Relaxed structures from a DFT study of Ti(HF)(NH)F3 adsorbed on N/Ti-terminated TiN(100)

They can include metastable forms and reference structures, such as a clean host or a free molecule. Learned potentials proposed many of the starting structures, and made any amorphous part.

A slab (F4H2N49Ti49), relaxed in rev-vdW-DF2 with the first 48 atoms held:
104
Lattice="10.7848 0 0 -4.148 9.9552 0 0 0 25" pbc="T T F"
N 0.01 0 6
Ti 2.084 0.415 6
N 4.158 0.83 6
Ti 6.232 1.244 6
N 8.306 1.659 6
Ti -0.405 2.074 6
N 1.669 2.489 6
Ti 3.743 2.904 6
N 5.817 3.318 6
Ti 7.891 3.733 6
N -0.82 4.148 6
Ti 1.254 4.563 6
N 3.328 4.978 6
Ti 5.402 5.392 6
N 7.476 5.807 6
Ti -1.234 6.222 6
N 0.84 6.637 6
Ti 2.914 7.052 6
N 4.988 7.466 6
Ti 7.062 7.881 6
N -1.649 8.296 6
Ti 0.425 8.711 6
N 2.499 9.126 6
Ti 4.573 9.54 6
Ti 0.01 0 8.115
N 2.084 0.415 8.115
Ti 4.158 0.83 8.115
N 6.232 1.244 8.115
Ti 8.306 1.659 8.115
N -0.405 2.074 8.115
Ti 1.669 2.489 8.115
N 3.743 2.904 8.115
Ti 5.817 3.318 8.115
N 7.891 3.733 8.115
Ti -0.82 4.148 8.115
N 1.254 4.563 8.115
Ti 3.328 4.978 8.115
N 5.402 5.392 8.115
Ti 7.476 5.807 8.115
N -1.234 6.222 8.115
Ti 0.84 6.637 8.115
N 2.914 7.052 8.115
Ti 4.988 7.466 8.115
N 7.062 7.881 8.115
Ti -1.649 8.296 8.115
N 0.425 8.711 8.115
Ti 2.499 9.126 8.115
N 4.573 9.54 8.115
Ti 2.065 0.39 10.218
N 4.156 0.829 10.239
Ti 6.241 1.243 10.208
N 8.307 1.657 10.239
Ti -0.4 2.038 10.23
N 1.669 2.487 10.24
Ti 3.743 2.905 10.213
N 5.818 3.321 10.237
Ti 7.889 3.754 10.219
N -0.819 4.147 10.239
Ti 1.249 4.569 10.207
N 3.33 4.979 10.238
Ti 5.418 5.414 10.222
Ti -1.263 6.242 10.221
N 0.837 6.637 10.239
Ti 2.934 7.057 10.223
Ti 0.4 8.702 10.222
N 2.499 9.126 10.239
Ti 4.604 9.522 10.217
N 0.01 -0.001 10.258
N 7.475 5.815 10.266
N 4.99 7.466 10.26
Ti 7.059 7.896 10.337
N -1.653 8.295 10.259
Ti 4.168 0.848 12.224
Ti 8.286 1.669 12.226
Ti 1.684 2.501 12.228
Ti 5.803 3.309 12.225
Ti -0.801 4.139 12.223
Ti 3.323 4.963 12.227
Ti 0.853 6.625 12.225
Ti 2.479 9.136 12.223
N 2.113 0.442 12.321
N 5.39 5.369 12.335
N -1.216 6.206 12.331
N 4.537 9.552 12.318
Ti -0.009 0.087 12.43
N 6.23 1.245 12.374
N -0.408 2.104 12.388
N 3.744 2.903 12.378
N 7.891 3.717 12.369
N 1.257 4.562 12.373
Ti 7.495 5.712 12.354
N 2.895 7.045 12.372
Ti 4.9 7.447 12.354
N 7.056 7.902 12.433
Ti -1.563 8.314 12.354
N 0.441 8.717 12.372
F 7.462 5.881 14.435
F 5.151 7.413 14.407
Ti 7.027 8.052 14.375
F -1.78 8.185 14.406
N 6.675 9.828 14.472
H -0.103 0.646 15.127
H 7.374 6.339 15.893
F 7.211 7.151 16.42

A slab (F4H2N49Ti49), relaxed in rev-vdW-DF2 with the first 48 atoms held:
104
Lattice="10.7848 0 0 -4.148 9.9552 0 0 0 25" pbc="T T F"
N 0.01 0 6
Ti 2.084 0.415 6
N 4.158 0.83 6
Ti 6.232 1.244 6
N 8.306 1.659 6
Ti -0.405 2.074 6
N 1.669 2.489 6
Ti 3.743 2.904 6
N 5.817 3.318 6
Ti 7.891 3.733 6
N -0.82 4.148 6
Ti 1.254 4.563 6
N 3.328 4.978 6
Ti 5.402 5.392 6
N 7.476 5.807 6
Ti -1.234 6.222 6
N 0.84 6.637 6
Ti 2.914 7.052 6
N 4.988 7.466 6
Ti 7.062 7.881 6
N -1.649 8.296 6
Ti 0.425 8.711 6
N 2.499 9.126 6
Ti 4.573 9.54 6
Ti 0.01 0 8.115
N 2.084 0.415 8.115
Ti 4.158 0.83 8.115
N 6.232 1.244 8.115
Ti 8.306 1.659 8.115
N -0.405 2.074 8.115
Ti 1.669 2.489 8.115
N 3.743 2.904 8.115
Ti 5.817 3.318 8.115
N 7.891 3.733 8.115
Ti -0.82 4.148 8.115
N 1.254 4.563 8.115
Ti 3.328 4.978 8.115
N 5.402 5.392 8.115
Ti 7.476 5.807 8.115
N -1.234 6.222 8.115
Ti 0.84 6.637 8.115
N 2.914 7.052 8.115
Ti 4.988 7.466 8.115
N 7.062 7.881 8.115
Ti -1.649 8.296 8.115
N 0.425 8.711 8.115
Ti 2.499 9.126 8.115
N 4.573 9.54 8.115
Ti 2.059 0.434 10.221
N 4.157 0.831 10.24
Ti 6.252 1.251 10.223
Ti 3.723 2.897 10.223
N 5.82 3.319 10.241
Ti 7.925 3.719 10.229
N -0.818 4.143 10.248
Ti 1.231 4.539 10.23
N 3.325 4.976 10.241
Ti 5.409 5.388 10.212
N 7.478 5.805 10.239
Ti -1.231 6.193 10.222
N 0.839 6.634 10.239
Ti 2.915 7.052 10.214
N 4.988 7.468 10.239
Ti 7.059 7.9 10.218
N -1.649 8.296 10.239
Ti 0.42 8.717 10.211
N 2.501 9.127 10.239
Ti 4.587 9.561 10.222
N 0.01 0.004 10.254
N 8.311 1.661 10.258
Ti -0.405 2.079 10.313
N 1.665 2.489 10.257
Ti 4.17 0.821 12.228
Ti 5.806 3.327 12.228
Ti 3.333 4.989 12.229
Ti 7.464 5.817 12.224
Ti 0.848 6.649 12.225
Ti 4.978 7.458 12.227
Ti -1.636 8.292 12.224
Ti 2.496 9.115 12.229
N 2.107 0.401 12.332
Ti 8.245 1.645 12.338
Ti 1.732 2.5 12.339
N 4.557 9.517 12.337
Ti 6.66 9.886 12.344
N 6.22 1.24 12.37
N -0.403 2.066 12.434
N 3.757 2.909 12.37
N 7.872 3.748 12.351
Ti -0.829 4.205 12.38
N 1.268 4.587 12.353
N 5.4 5.394 12.375
N -1.236 6.245 12.362
N 2.913 7.052 12.377
N 7.064 7.863 12.361
N 0.427 8.71 12.374
F -0.004 0.079 14.376
F 8.476 1.705 14.412
F 1.497 2.463 14.412
N -0.79 4.056 14.53
Ti -0.396 2.029 14.553
H -1.668 4.276 15.011
H -0.047 4.587 14.995
F -0.371 1.888 16.349

A slab (F4H2N49Ti49), relaxed in rev-vdW-DF2 with the first 48 atoms held:
104
Lattice="10.7848 0 0 -4.148 9.9552 0 0 0 25" pbc="T T F"
N 0.01 0 6
Ti 2.084 0.415 6
N 4.158 0.83 6
Ti 6.232 1.244 6
N 8.306 1.659 6
Ti -0.405 2.074 6
N 1.669 2.489 6
Ti 3.743 2.904 6
N 5.817 3.318 6
Ti 7.891 3.733 6
N -0.82 4.148 6
Ti 1.254 4.563 6
N 3.328 4.978 6
Ti 5.402 5.392 6
N 7.476 5.807 6
Ti -1.234 6.222 6
N 0.84 6.637 6
Ti 2.914 7.052 6
N 4.988 7.466 6
Ti 7.062 7.881 6
N -1.649 8.296 6
Ti 0.425 8.711 6
N 2.499 9.126 6
Ti 4.573 9.54 6
Ti 0.01 0 8.115
N 2.084 0.415 8.115
Ti 4.158 0.83 8.115
N 6.232 1.244 8.115
Ti 8.306 1.659 8.115
N -0.405 2.074 8.115
Ti 1.669 2.489 8.115
N 3.743 2.904 8.115
Ti 5.817 3.318 8.115
N 7.891 3.733 8.115
Ti -0.82 4.148 8.115
N 1.254 4.563 8.115
Ti 3.328 4.978 8.115
N 5.402 5.392 8.115
Ti 7.476 5.807 8.115
N -1.234 6.222 8.115
Ti 0.84 6.637 8.115
N 2.914 7.052 8.115
Ti 4.988 7.466 8.115
N 7.062 7.881 8.115
Ti -1.649 8.296 8.115
N 0.425 8.711 8.115
Ti 2.499 9.126 8.115
N 4.573 9.54 8.115
Ti 2.093 0.413 10.209
N 4.159 0.826 10.239
Ti 6.234 1.208 10.228
N 8.306 1.657 10.239
Ti -0.404 2.077 10.214
N 1.669 2.49 10.234
Ti 3.741 2.916 10.217
N 5.817 3.317 10.239
Ti 7.887 3.743 10.209
N -0.819 4.149 10.238
Ti 1.262 4.58 10.221
Ti 5.382 5.415 10.226
N 7.475 5.808 10.24
Ti -1.218 6.225 10.226
Ti 7.038 7.87 10.221
N -1.648 8.295 10.242
Ti 0.454 8.696 10.219
Ti 4.554 9.514 10.217
N -4.14 9.954 10.239
N 3.327 4.987 10.253
N 0.846 6.638 10.264
Ti 2.916 7.073 10.328
N 4.983 7.465 10.259
N 2.499 9.123 10.252
Ti 0.018 0.013 12.224
Ti 4.141 0.837 12.226
Ti 8.319 1.669 12.227
Ti 1.658 2.474 12.22
Ti 5.831 3.31 12.224
Ti -0.827 4.136 12.226
Ti 7.484 5.798 12.231
Ti -1.663 8.302 12.227
N 1.239 4.537 12.327
Ti 3.342 4.909 12.29
Ti 0.784 6.625 12.332
Ti 5.051 7.48 12.342
N 0.393 8.716 12.33
N 4.6 9.569 12.316
N 2.083 0.413 12.374
N 6.227 1.276 12.371
N -0.405 2.073 12.377
N 3.742 2.891 12.361
N 7.892 3.732 12.373
N 5.412 5.375 12.356
N -1.243 6.217 12.38
N 7.077 7.886 12.367
Ti 2.479 9.2 12.4
N 2.922 7.061 12.5
F 4.895 7.445 14.411
F 1.149 6.415 14.47
N 2.502 9.131 14.458
F 2.908 4.76 14.565
H 2.011 5.187 14.615
Ti 2.962 7.412 14.619
H 2.3 9.891 15.112
F 2.991 6.988 16.369
